Relaxed crystal structures

Ca2TlPb5 (Pbam), relaxed in r2SCAN+rVV10:
{"group": "Pbam", "cell": {"a": 6.881, "b": 13.8, "c": 4.859}, "sites": [["Ca", "4g", 0.2497, 0.1248, 0], ["Tl", "2b", 0, 0, 0.5], ["Pb", "2d", 0, 0.5, 0.5], ["Pb", "4g", 0.2518, 0.3755, 0], ["Pb", "4h", 0.0013, 0.2514, 0.5]]}

Ta3B2 (P4/mbm), relaxed in r2SCAN+rVV10:
{"group": "P4/mbm", "cell": {"a": 6.171, "c": 3.281}, "sites": [["Ta", "2a", 0, 0, 0], ["Ta", "4h", 0.1772, 0.6772, 0.5], ["B", "4g", 0.3915, 0.8915, 0]]}

Ru5Rh4 (I4/mmm), relaxed in r2SCAN+rVV10:
{"group": "I4/mmm", "cell": {"a": 8.015, "c": 3.779}, "sites": [["Ru", "2a", 0, 0, 0], ["Ru", "8h", 0.3353, 0.3353, 0], ["Rh", "8i", 0.329, 0, 0]]}

Ru5Rh4 (R-3m), relaxed in r2SCAN+rVV10:
{"group": "R-3m", "cell": {"a": 2.688, "c": 58.256}, "sites": [["Ru", "3a", 0, 0, 0], ["Ru", "6c", 0, 0, 0.3706], ["Ru", "6c", 0, 0, 0.0729], ["Rh", "6c", 0, 0, 0.4433], ["Rh", "6c", 0, 0, 0.8147]]}

LiRhPb4 (I4/mcm), relaxed in r2SCAN+rVV10:
{"group": "I4/mcm", "cell": {"a": 6.849, "c": 11.96}, "sites": [["Li", "4c", 0, 0, 0], ["Rh", "4a", 0, 0, 0.25], ["Pb", "16l", 0.1633, 0.6633, 0.1372]]}

Y3Bi2Te (Immm), relaxed in r2SCAN:
{"group": "Immm", "cell": {"a": 4.444, "b": 6.261, "c": 13.303}, "sites": [["Y", "2a", 0, 0, 0], ["Y", "4i", 0, 0, 0.3307], ["Bi", "4j", 0.5, 0, 0.1658], ["Te", "2d", 0.5, 0, 0.5]]}
